Relaxed structures from a DFT study of a Ge dangling bond (backed by two Ge and one O) near the interface of Al2O3 on Ge(001)

They can include metastable forms and reference structures, such as a clean host or a free molecule. Learned potentials proposed many of the starting structures, and made any amorphous part.

A reaction's end (Al52Ge96H5O90, net moment 1 μB), relaxed in r2SCAN:
243
Lattice="11.3521 0 0 0 11.3521 0 0.9681 0.4424 29.8057" pbc="T T T"
O 8.516 8.74 0.077
Ge 5.026 10.566 0.411
Ge 2.062 1.953 0.512
Ge 4.398 4.223 0.475
Ge 7.475 1.416 0.68
Ge 10.595 4.869 0.721
Ge 1.075 6.53 0.808
Ge 7.46 7.433 0.832
Ge 9.876 9.697 0.874
Ge 3.36 0.312 1.878
Ge 5.977 2.928 1.906
Ge 0.301 3.027 1.907
Ge 3.082 5.733 1.946
Ge 5.834 8.795 1.97
Ge 8.856 5.845 2.095
Ge 0.243 8.461 2.063
Ge 8.774 0.057 2.178
Ge 1.763 10.109 3.201
Ge 4.473 7.245 3.321
Ge 10.291 1.543 3.369
Ge 7.346 4.397 3.356
Ge 4.642 1.587 3.49
Ge 1.769 4.295 3.454
Ge 7.341 9.992 3.534
Ge 10.197 7.22 3.617
Ge 0.374 0.124 4.749
Ge 3.094 8.676 4.747
Ge 8.817 2.967 4.761
Ge 5.946 5.847 4.761
Ge 5.992 0.123 4.9
Ge 3.17 2.934 4.897
Ge 0.329 5.736 4.861
Ge 8.78 8.638 4.966
Ge 10.229 4.346 6.24
Ge 4.578 4.419 6.239
Ge 1.717 7.232 6.226
Ge 4.529 10.039 6.229
Ge 10.271 10.098 6.235
Ge 1.739 1.497 6.264
Ge 7.44 1.555 6.254
Ge 7.352 7.186 6.291
Ge 0.3 2.936 7.644
Ge 6.008 2.988 7.643
Ge 0.296 8.638 7.65
Ge 8.86 0.145 7.676
Ge 3.153 5.825 7.652
Ge 8.825 5.775 7.654
Ge 5.951 8.644 7.664
Ge 3.155 11.445 7.67
Ge 4.594 1.535 9.052
Ge 10.261 1.552 9.107
Ge 1.729 4.369 9.053
Ge 7.435 4.369 9.085
Ge 4.555 7.233 9.09
Ge 10.232 7.206 9.082
Ge 1.728 10.035 9.066
Ge 7.404 10.058 9.071
Ge 6.027 0.157 10.503
Ge 3.158 2.935 10.456
Ge 8.828 2.954 10.52
Ge 6.019 5.818 10.452
Ge 11.688 5.801 10.489
Ge 3.119 8.628 10.495
Ge 8.814 8.633 10.501
Ge 0.352 11.48 10.471
Ge 4.592 4.388 11.809
Ge 1.779 1.502 11.925
Ge 10.292 4.345 11.911
Ge 7.386 7.205 11.943
Ge 4.542 10.074 11.857
Ge 10.263 10.093 11.857
Ge 7.431 1.564 11.987
Ge 1.716 7.236 11.95
Ge 3.22 5.784 13.233
Ge 11.706 2.893 13.335
Ge 5.952 3.036 13.307
Ge 8.89 5.784 13.314
Ge 5.91 8.672 13.29
Ge 11.662 8.754 13.318
Ge 8.949 11.5 13.343
Ge 3.174 11.422 13.386
Ge 1.867 4.321 14.635
Ge 7.41 10.084 14.598
Ge 4.662 1.494 14.742
Ge 4.514 7.207 14.743
Ge 10.238 7.315 14.683
Ge 7.47 4.355 14.752
Ge 10.491 1.392 14.903
Ge 1.676 10.109 14.9
H 9.614 2.461 15.621
Ge 11.803 5.876 15.82
Ge 6.463 0.458 15.974
Ge 6.3 6.092 15.995
Ge 8.612 8.587 16.04
Ge 3.162 2.84 16.142
Ge 2.811 8.341 16.142
Ge 7.71 2.565 16.458
Ge 0.771 0.411 16.617
O 7.503 7.265 16.689
O 1.521 7.055 16.831
H 11.077 5.176 16.984
O 1.837 1.976 17.163
O 6.273 3.163 17.419
O 9.112 9.526 17.397
H 5.974 11.504 17.378
O 3.584 9.134 17.462
O 3.594 3.659 17.663
O 5.795 5.89 17.727
O 8.637 2.37 18.052
O 11.702 11.042 18.126
O 6.468 9.178 18.205
Al 5.207 4.304 18.433
Al 1.829 3.201 18.599
Al 0.984 6.784 18.592
Al 6.603 7.382 18.561
Al 4.772 9.189 18.696
O 1.673 5.118 18.84
Al 7.003 2.437 19.044
O 11.388 3.096 18.989
Al 8.353 9.399 19
O 5.752 1.285 19.248
O 1.265 8.352 19.191
O 10.74 6.239 19.338
O 8.138 7.608 19.406
Al 11.693 9.802 19.406
Al 9.845 2.253 19.541
O 5.056 7.696 19.591
O 6.576 3.994 19.743
O 4.345 4.829 19.874
O 10.058 9.193 19.856
O 4.439 10.405 19.934
Al 11.182 4.613 20.05
O 7.7 10.682 20.056
O 2.482 3.047 20.247
Al 6.009 11.294 20.237
Al 9.778 7.463 20.344
O 8.096 1.921 20.368
Al 2.686 4.96 20.372
O 10.247 0.728 20.562
O 9.751 3.769 20.696
O 1.347 10.717 20.717
O 2.937 6.612 21.108
Al 3.085 10.496 21.104
Al 5.611 4.453 21.171
O 1.037 5 21.309
Al 4.518 7.521 21.284
Al 8.534 0.33 21.369
Al 8.411 3.139 21.643
Al 11.602 0.465 21.665
O 5.641 6.149 21.73
O 11.152 7.412 21.734
O 8.765 6.984 21.825
Al 2.718 2.409 21.888
Al 1.38 6.651 21.949
O 3.444 0.673 22.028
O 3.506 9.014 22.017
O 6.259 11.539 22.007
O 4.564 3.309 22.082
O 6.241 8.536 22.119
O 0.956 1.917 22.334
Al 7.065 7.001 22.301
O 7.251 4.227 22.356
O 8.808 1.683 22.596
O 8.494 10.353 22.691
Al 4.9 0.617 23.078
Al 10.023 7.115 23.069
Al 6.756 9.885 23.131
O 11.256 10.909 23.166
O 2.568 3.269 23.51
O 1.701 6.736 23.611
Al 4.289 3.471 23.833
Al 3.844 9.083 23.773
O 5.103 10.393 23.882
O 7.394 6.453 23.966
Al 9.75 10.261 23.994
Al 0.889 2.705 24.065
Al 7.105 4.598 24.119
O 10.372 5.792 24.238
O 9.986 8.465 24.192
O 4.82 1.84 24.333
Al 8.853 1.843 24.312
O 10.282 2.905 24.446
O 4.434 7.609 24.383
O 5.299 4.786 24.536
O 7.362 2.774 24.592
O 2.574 10.026 24.647
Al 1.035 10.925 24.57
Al 12.118 5.933 24.737
O 7.132 9.13 24.85
O 9.009 11.575 25.017
O 1.31 1.244 25.065
O 0.865 4.248 25.193
Al 9.925 4.412 25.409
Al 4.895 6.356 25.443
Al 7.641 7.478 25.388
O 11.2 10.078 25.59
O 8.147 4.725 25.693
Al 10.712 8.262 25.953
Al 5.162 1.476 26.075
O 12.005 6.98 26.158
O 6.567 11.739 26.206
Al 6.414 9.979 26.291
Al 7.291 3.254 26.352
O 9.042 7.641 26.425
Al 3.233 10.146 26.374
O 3.714 0.577 26.468
O 6.333 6.892 26.476
O 2.76 3.096 26.656
O 3.763 5.881 26.716
Al 2.118 1.442 26.778
O 5.639 2.993 26.835
Al 8.381 11.684 26.761
O 8.499 2.156 26.934
Al 0.908 3.842 26.969
O 2.749 8.505 26.966
O 4.869 9.597 26.963
O 10.446 4.062 27.063
O 1.683 10.969 27.23
Al 2.139 6.831 27.276
O 7.908 9.961 27.342
Al 11.254 10.579 27.448
O 11.931 2.171 27.501
Al 3.471 4.345 27.61
O 9.975 11.75 27.595
O 10.709 8.912 27.665
Al 10.135 2.282 27.78
O 1.779 5.085 27.874
Al 8.979 8.666 27.965
Al 6.392 6.82 28.283
Al 3.879 8.61 28.437
O 6.234 5.179 28.864
O 7.999 7.445 28.903
H 5.548 10.521 28.865
O 2.609 1.355 28.976
O 2.55 7.323 28.974
Al 2.129 11.034 29
O 5.247 7.788 29.075
H 10.971 5.04 29.158
O 11.765 10.795 29.312
O 9.612 2.605 29.446
O 3.956 3.763 29.358
O 3.296 9.918 29.456
O 7.325 0.739 29.645

A reaction's end (Al52Ge96H5O90, net moment 1 μB), relaxed in r2SCAN:
243
Lattice="11.3521 0 0 0 11.3521 0 0.9681 0.4424 29.8057" pbc="T T T"
O 8.523 8.75 0.08
Ge 5.018 10.575 0.419
Ge 2.061 1.96 0.523
Ge 4.397 4.234 0.482
Ge 7.479 1.427 0.683
Ge 10.594 4.883 0.731
Ge 1.076 6.544 0.81
Ge 7.462 7.448 0.827
Ge 9.879 9.711 0.874
Ge 3.356 0.323 1.893
Ge 5.977 2.939 1.917
Ge 0.298 3.04 1.918
Ge 3.078 5.744 1.957
Ge 5.831 8.802 1.974
Ge 8.849 5.859 2.101
Ge 0.241 8.475 2.074
Ge 8.775 0.07 2.187
Ge 1.756 10.127 3.22
Ge 4.468 7.261 3.334
Ge 10.284 1.56 3.388
Ge 7.34 4.415 3.37
Ge 4.638 1.599 3.502
Ge 1.76 4.311 3.466
Ge 7.335 10.006 3.538
Ge 10.189 7.234 3.624
Ge 0.363 0.141 4.778
Ge 8.801 2.981 4.784
Ge 5.935 5.859 4.782
Ge 3.084 8.689 4.765
Ge 5.984 0.134 4.912
Ge 3.163 2.95 4.907
Ge 0.316 5.75 4.875
Ge 8.771 8.653 4.974
Ge 1.7 7.25 6.242
Ge 4.519 10.058 6.248
Ge 1.734 1.525 6.29
Ge 7.418 1.569 6.277
Ge 4.56 4.433 6.258
Ge 10.215 4.363 6.261
Ge 7.343 7.206 6.307
Ge 10.253 10.111 6.254
Ge 8.841 0.16 7.694
Ge 0.28 2.954 7.677
Ge 5.977 2.997 7.671
Ge 3.131 5.838 7.668
Ge 8.804 5.788 7.68
Ge 0.275 8.651 7.671
Ge 5.934 8.658 7.686
Ge 3.14 11.459 7.699
Ge 4.562 1.553 9.101
Ge 10.239 1.562 9.131
Ge 1.702 4.401 9.087
Ge 7.405 4.379 9.104
Ge 4.533 7.243 9.103
Ge 10.208 7.223 9.11
Ge 1.701 10.056 9.087
Ge 7.386 10.076 9.092
Ge 6.007 0.165 10.538
Ge 3.089 2.941 10.506
Ge 8.805 2.968 10.536
Ge 5.984 5.826 10.47
Ge 11.646 5.814 10.539
Ge 3.094 8.642 10.501
Ge 8.783 8.645 10.529
Ge 11.672 11.485 10.507
Ge 4.549 4.396 11.825
Ge 4.509 10.08 11.866
Ge 10.225 10.104 11.895
Ge 1.686 1.526 12.001
Ge 7.434 1.568 12.01
Ge 10.249 4.349 11.953
Ge 7.354 7.211 11.956
Ge 1.689 7.272 11.977
Ge 5.931 3.046 13.303
Ge 3.16 5.787 13.266
Ge 8.826 5.774 13.335
Ge 5.871 8.669 13.294
Ge 11.623 8.753 13.376
Ge 3.14 11.436 13.383
Ge 8.948 11.52 13.409
Ge 11.549 2.865 13.458
Ge 7.353 10.097 14.589
Ge 4.654 1.49 14.716
Ge 1.784 4.31 14.659
Ge 4.476 7.213 14.747
Ge 10.189 7.28 14.725
Ge 7.448 4.316 14.777
Ge 1.648 10.16 14.913
Ge 10.127 1.624 15.147
Ge 11.74 5.841 15.931
Ge 6.442 0.485 15.975
Ge 6.256 6.06 15.98
Ge 8.55 8.594 16.02
Ge 3.115 2.786 16.091
Ge 2.8 8.382 16.146
Ge 7.928 2.456 16.365
Ge 0.572 0.44 16.56
O 7.42 7.286 16.657
O 1.535 7.075 16.808
O 1.777 1.902 17.078
O 6.382 3.13 17.373
O 3.608 9.168 17.447
O 9.097 9.515 17.372
H 5.938 11.521 17.371
O 3.588 3.545 17.634
O 5.78 5.847 17.712
H 9.016 5.346 17.756
H 8.507 4.824 17.901
O 8.696 2.276 18.05
O 11.713 11.004 18.08
O 6.484 9.175 18.214
Al 5.251 4.22 18.387
Al 6.6 7.359 18.531
Al 1.842 3.14 18.557
Al 1.014 6.77 18.574
Al 4.787 9.19 18.688
O 1.687 5.085 18.794
Al 7.045 2.393 18.976
O 11.41 3.054 18.959
Al 8.349 9.377 18.983
O 5.774 1.26 19.216
O 1.29 8.337 19.183
O 10.769 6.221 19.311
O 8.144 7.577 19.375
Al 11.704 9.783 19.378
Al 9.868 2.211 19.522
O 5.053 7.678 19.559
O 6.606 3.942 19.723
O 4.366 4.77 19.818
O 10.069 9.164 19.824
O 4.455 10.392 19.936
Al 11.201 4.58 20.004
O 7.713 10.655 20.055
O 2.491 3.002 20.213
Al 6.026 11.283 20.225
O 8.105 1.884 20.348
Al 2.708 4.918 20.322
Al 9.789 7.437 20.316
O 10.265 0.694 20.547
O 9.766 3.74 20.657
O 1.357 10.699 20.694
Al 5.623 4.421 21.128
O 2.954 6.568 21.071
Al 3.093 10.472 21.091
O 1.056 4.96 21.266
Al 4.523 7.493 21.252
Al 8.55 11.665 21.35
Al 8.412 3.121 21.598
Al 11.617 0.441 21.65
O 5.654 6.123 21.687
O 11.168 7.376 21.711
O 8.776 6.972 21.805
Al 2.721 2.388 21.866
Al 1.395 6.606 21.916
O 3.444 0.65 22.02
O 3.508 8.982 22.002
O 6.263 11.521 21.998
O 4.567 3.296 22.057
O 6.245 8.512 22.105
O 0.962 1.897 22.32
O 7.264 4.209 22.334
Al 7.073 6.977 22.275
O 8.825 1.674 22.571
O 8.501 10.338 22.679
Al 10.037 7.099 23.047
Al 4.903 0.597 23.066
Al 6.76 9.867 23.11
O 11.267 10.887 23.153
O 2.574 3.25 23.492
O 1.72 6.694 23.58
Al 4.296 3.458 23.806
Al 3.849 9.059 23.757
O 7.396 6.437 23.946
O 5.106 10.371 23.869
Al 0.896 2.69 24.048
Al 9.757 10.246 23.975
Al 7.114 4.58 24.095
O 10.383 5.78 24.224
O 10.003 8.449 24.174
O 4.826 1.828 24.315
Al 8.866 1.831 24.284
O 10.294 2.89 24.434
O 4.437 7.592 24.386
O 5.307 4.769 24.52
O 7.373 2.756 24.576
O 2.582 10.008 24.638
Al 1.044 10.907 24.556
Al 12.132 5.918 24.719
O 7.138 9.115 24.837
O 9.023 11.566 25
O 1.317 1.228 25.051
O 0.875 4.234 25.183
Al 9.936 4.399 25.394
Al 4.904 6.335 25.435
Al 7.646 7.461 25.37
O 11.213 10.063 25.584
O 8.156 4.711 25.673
Al 10.721 8.25 25.939
Al 5.17 1.468 26.058
O 12.021 6.973 26.138
O 6.574 11.728 26.186
Al 7.302 3.239 26.333
Al 6.419 9.969 26.273
O 9.048 7.632 26.409
Al 3.243 10.137 26.363
O 3.72 0.57 26.457
O 6.343 6.876 26.468
O 2.765 3.086 26.658
O 3.773 5.87 26.716
Al 8.391 11.674 26.74
Al 2.121 1.432 26.756
O 5.651 2.981 26.822
O 8.504 2.144 26.931
Al 0.913 3.832 26.96
O 2.756 8.499 26.965
O 4.878 9.592 26.96
O 10.451 4.051 27.051
O 1.692 10.963 27.228
Al 2.147 6.824 27.269
O 7.914 9.955 27.328
Al 11.263 10.566 27.438
O 11.937 2.159 27.49
Al 3.471 4.337 27.609
O 9.982 11.737 27.583
O 10.715 8.899 27.658
Al 10.14 2.271 27.77
O 1.78 5.079 27.868
Al 8.983 8.659 27.945
Al 6.398 6.818 28.276
Al 3.886 8.608 28.433
O 6.243 5.182 28.875
O 8.006 7.45 28.9
H 5.545 10.534 28.87
O 2.611 1.355 28.995
O 2.555 7.317 28.974
Al 2.136 11.033 28.996
O 5.254 7.785 29.071
H 10.978 5.051 29.165
O 11.771 10.789 29.307
O 9.619 2.597 29.44
O 3.959 3.768 29.367
O 3.299 9.913 29.458
O 7.32 0.748 29.666

A reaction's end (Al52Ge96H5O90, net moment 1 μB), relaxed in r2SCAN:
243
Lattice="11.3521 0 0 0 11.3521 0 0.9681 0.4424 29.8057" pbc="T T T"
O 8.531 8.767 0.081
Ge 5.024 10.606 0.403
Ge 2.069 1.976 0.516
Ge 4.406 4.25 0.486
Ge 7.482 1.448 0.677
Ge 10.597 4.913 0.719
Ge 1.083 6.566 0.814
Ge 7.467 7.468 0.838
Ge 9.886 9.729 0.88
Ge 3.363 0.348 1.883
Ge 5.983 2.96 1.915
Ge 0.299 3.062 1.895
Ge 3.084 5.765 1.954
Ge 5.83 8.832 1.958
Ge 8.856 5.885 2.097
Ge 0.247 8.498 2.076
Ge 8.777 0.094 2.179
Ge 1.76 10.161 3.208
Ge 4.469 7.294 3.32
Ge 10.286 1.594 3.37
Ge 7.342 4.449 3.356
Ge 4.637 1.627 3.495
Ge 1.756 4.333 3.453
Ge 7.329 10.035 3.527
Ge 10.189 7.262 3.621
Ge 3.084 8.723 4.744
Ge 0.365 0.177 4.759
Ge 8.803 3.018 4.757
Ge 5.936 5.895 4.764
Ge 5.982 0.165 4.901
Ge 3.161 2.98 4.896
Ge 0.317 5.78 4.863
Ge 8.769 8.687 4.962
Ge 7.419 1.618 6.241
Ge 10.212 4.398 6.245
Ge 4.558 4.472 6.237
Ge 1.698 7.291 6.216
Ge 4.511 10.091 6.234
Ge 10.252 10.156 6.232
Ge 1.731 1.558 6.278
Ge 7.341 7.241 6.293
Ge 5.973 3.031 7.641
Ge 3.125 5.882 7.636
Ge 0.273 8.693 7.642
Ge 3.133 0.141 7.69
Ge 8.839 0.222 7.654
Ge 0.28 2.995 7.662
Ge 8.802 5.825 7.665
Ge 5.931 8.697 7.668
Ge 7.381 10.152 9.039
Ge 4.56 1.597 9.077
Ge 10.234 1.608 9.111
Ge 1.706 4.45 9.059
Ge 7.395 4.411 9.077
Ge 4.519 7.282 9.076
Ge 10.207 7.276 9.082
Ge 1.681 10.095 9.077
Ge 5.968 5.856 10.431
Ge 5.995 0.205 10.511
Ge 11.649 0.181 10.499
Ge 3.082 2.98 10.475
Ge 8.8 3.011 10.517
Ge 11.65 5.864 10.504
Ge 3.087 8.684 10.481
Ge 8.783 8.741 10.457
Ge 4.55 4.42 11.806
Ge 7.326 7.327 11.831
Ge 10.242 4.414 11.916
Ge 4.49 10.132 11.851
Ge 10.202 10.158 11.895
Ge 1.669 1.58 11.98
Ge 7.439 1.59 11.986
Ge 1.694 7.308 11.956
Ge 3.154 5.796 13.244
Ge 8.835 5.97 13.168
Ge 5.93 3.046 13.279
Ge 5.835 8.684 13.252
Ge 11.629 8.816 13.342
Ge 11.516 2.914 13.438
Ge 3.121 11.494 13.367
Ge 8.88 11.527 13.441
Ge 7.366 4.603 14.524
Ge 1.777 4.34 14.636
Ge 7.265 10.082 14.61
Ge 4.654 1.519 14.717
Ge 4.425 7.26 14.733
Ge 10.182 7.368 14.663
Ge 1.639 10.21 14.915
Ge 10.095 1.644 15.153
H 8.317 3.819 15.471
Ge 11.717 5.898 15.814
Ge 6.222 6.154 15.967
Ge 8.542 8.616 16.019
Ge 6.218 0.302 16.106
Ge 3.113 2.827 16.09
Ge 2.728 8.378 16.157
Ge 0.566 0.464 16.605
Ge 7.883 2.14 16.55
O 7.475 7.261 16.677
O 1.442 7.068 16.824
H 10.988 5.209 16.983
O 1.782 1.949 17.103
H 5.287 11.115 17.175
O 6.531 3.143 17.37
O 9.104 9.527 17.374
O 3.567 9.042 17.503
O 3.659 3.548 17.625
O 5.805 5.84 17.698
O 11.761 10.991 18.114
O 8.742 2.119 18.177
O 6.493 9.149 18.212
Al 5.293 4.217 18.383
Al 1.849 3.144 18.584
Al 0.995 6.731 18.59
Al 6.628 7.343 18.552
Al 4.793 9.152 18.694
O 1.719 5.069 18.794
O 11.421 3.036 19.021
Al 8.38 9.368 18.996
Al 7.095 2.395 19.067
O 5.824 1.25 19.175
O 1.283 8.289 19.221
O 10.762 6.172 19.347
O 8.17 7.566 19.389
Al 11.729 9.757 19.404
Al 9.901 2.166 19.613
O 5.094 7.659 19.588
O 6.627 3.957 19.719
O 4.397 4.764 19.818
O 10.088 9.146 19.832
O 4.471 10.384 19.925
Al 11.205 4.552 20.069
O 7.734 10.642 20.064
O 2.522 2.999 20.225
Al 6.048 11.275 20.201
Al 2.741 4.919 20.326
Al 9.808 7.419 20.334
O 8.082 1.885 20.469
O 10.262 0.66 20.604
O 9.798 3.696 20.744
O 1.376 10.679 20.719
Al 5.647 4.415 21.136
O 2.991 6.56 21.093
Al 3.119 10.466 21.098
O 1.092 4.959 21.282
Al 4.56 7.486 21.281
Al 8.523 11.645 21.411
Al 11.633 0.417 21.684
Al 8.461 3.088 21.713
O 5.68 6.105 21.709
O 11.19 7.368 21.725
O 8.8 6.962 21.825
Al 2.743 2.377 21.875
Al 1.426 6.61 21.926
O 3.477 0.645 22.019
O 3.535 8.98 22.011
O 6.294 11.515 21.985
O 4.601 3.283 22.065
O 6.26 8.489 22.124
O 0.986 1.881 22.333
Al 7.099 6.958 22.295
O 7.295 4.206 22.363
O 8.87 1.626 22.653
O 8.507 10.307 22.714
Al 4.94 0.595 23.062
Al 10.063 7.095 23.065
Al 6.774 9.836 23.138
O 11.287 10.869 23.183
O 2.603 3.239 23.498
O 1.739 6.703 23.591
Al 4.324 3.449 23.815
Al 3.867 9.059 23.768
O 5.131 10.369 23.869
O 7.419 6.431 23.968
Al 9.775 10.233 24.003
Al 0.925 2.685 24.065
Al 7.132 4.579 24.12
O 10.407 5.773 24.237
O 10.026 8.44 24.196
O 4.859 1.818 24.321
Al 8.895 1.817 24.363
O 4.459 7.59 24.389
O 10.319 2.892 24.462
O 5.325 4.764 24.535
O 7.395 2.758 24.595
O 2.606 10.01 24.649
Al 1.065 10.903 24.583
Al 0.805 5.916 24.73
O 7.152 9.101 24.861
O 9.048 11.537 25.041
O 1.34 1.225 25.069
O 0.911 4.233 25.19
Al 9.954 4.404 25.412
Al 4.923 6.336 25.445
Al 7.67 7.452 25.393
O 11.237 10.055 25.609
O 8.175 4.714 25.696
Al 10.746 8.245 25.961
Al 5.198 1.461 26.068
O 12.043 6.968 26.15
O 6.6 11.72 26.207
Al 6.443 9.961 26.297
Al 7.324 3.24 26.352
O 9.073 7.628 26.43
Al 3.264 10.138 26.375
O 3.745 0.569 26.466
O 6.361 6.874 26.482
O 2.789 3.088 26.669
O 3.789 5.875 26.722
Al 2.149 1.433 26.779
O 5.679 2.97 26.839
Al 8.413 11.659 26.774
O 8.548 2.138 26.901
Al 0.938 3.834 26.967
O 2.776 8.5 26.97
O 4.897 9.589 26.97
O 10.479 4.059 27.063
O 1.716 10.963 27.239
Al 2.166 6.827 27.278
O 7.934 9.944 27.352
O 11.957 2.162 27.499
Al 11.286 10.563 27.46
Al 3.489 4.345 27.619
O 10.002 11.734 27.617
O 10.742 8.893 27.68
Al 10.166 2.274 27.778
O 1.799 5.082 27.878
Al 9.01 8.654 27.969
Al 6.418 6.82 28.289
Al 3.905 8.609 28.442
O 6.255 5.184 28.876
O 8.024 7.448 28.913
H 5.545 10.571 28.854
O 2.636 1.36 28.986
O 2.574 7.323 28.978
Al 2.161 11.037 29.009
O 5.275 7.79 29.081
H 10.979 5.095 29.151
O 11.796 10.797 29.319
O 9.616 2.625 29.43
O 3.974 3.78 29.366
O 3.323 9.915 29.466
O 7.33 0.775 29.642
